Computed properties of CaH4O2Br2 (C2/m)

CaH4O2Br2 was modelled from SrH4O2Br2 (C2/m; itself a constructed crystal) by replacing Sr by Ca.

Structure relaxed by PBEsol in the program VASP. Also run on that structure: the hybrid HSE06 (VASP) and the hybrid DD-RSH-CAM (VASP). Relaxed separately: the machine-learned potential MACE-MPA-0.

Computing times, on virtual CPUs of a shared AMD EPYC server
Method | k-points | One run
PBEsol (VASP) | 4×4×6 | 90 s on 1 CPU
HSE06 (VASP) | 2×2×4 | 3.1 min on 2 CPUs
DD-RSH-CAM (VASP) | 2×2×4 | 4.5 min on 2 CPUs
HSE06+BSE (VASP) | 3×3×5 | 3.9 min on 16 CPUs
MACE-MPA-0 | n/a | under 1 s on 1 CPU
One run is the wall time to compute the 9-atom cell from scratch, at fixed geometry with those k-points, plus any analysis of its bands, orbitals and charges, which differs between methods. One run of DD-RSH-CAM (VASP) leaves out the run for its permittivity. The time of a method with +BSE in its name includes its semilocal bands and screening, but not the run whose gap it borrows.

The formation energy's elemental references include the Br2 molecule. DD-RSH-CAM is a range-separated dielectric-dependent hybrid on PBE, with full exact exchange at short range and a share 1/ε∞ at long range. Its range is here the published mean, and isn't fitted. By the cell's electronic permittivity in PBEsol, 1/ε∞ is 39.2%.

data_CaH4O2Br2
_symmetry_space_group_name_H-M 'C2/m'
_symmetry_Int_Tables_number 12
_cell_length_a 9.423
_cell_length_b 9.032
_cell_length_c 4.21
_cell_angle_alpha 90
_cell_angle_beta 112.36
_cell_angle_gamma 90
loop_
_atom_site_label
_atom_site_fract_x
_atom_site_fract_y
_atom_site_fract_z
H1 0.0894 0.32 0.1055
O1 0 0.2535 0
Br1 0.229 0 0.6924
Ca1 0 0 0

Ca has 4 Br at 2.89 to 2.91 and 2 O at 2.29 Å.

Property | Method and value
Band gap (eV) | PBEsol gives 4.79, HSE06 gives 6.17, DD-RSH-CAM gives 8.31
Formation energy (eV/atom) | PBEsol gives −1.493, MACE-MPA-0 gives −1.578
Volume per atom (Å³) | PBEsol gives 18.41, MACE-MPA-0 gives 19.21
Mean static permittivity | PBEsol gives 4.6
Bulk modulus (GPa) | MACE-MPA-0 gives 20
Harmonic-mean electron mass (m_e) | PBEsol gives 0.420
Harmonic-mean hole mass (m_e) | PBEsol gives 1.55

In PBEsol the gap is indirect; the valence edge is mainly Br p. r2SCAN in the program VASP has no result, as its relaxation didn't settle in 14 steps. r2SCAN in the program GPAW has no result, as its relaxation didn't settle in 14 steps. Excitons were added by the Bethe-Salpeter equation (HSE06+BSE, in VASP), on PBEsol bands moved rigidly to the gap of HSE06. The equation's k-mesh and limited bands can put its refractive index 5% off, or 10% near the absorption edge. HSE06's gap is often 1 to 3 eV too narrow in a wide-gap crystal, and about 1 eV in a thin film, which puts the excitons too low by as much, and an index up to 15% too high. In HSE06+BSE, the mean refractive index at 589 nm is 1.77.

At 0 K, PBEsol finds almost no stiffness against one strain.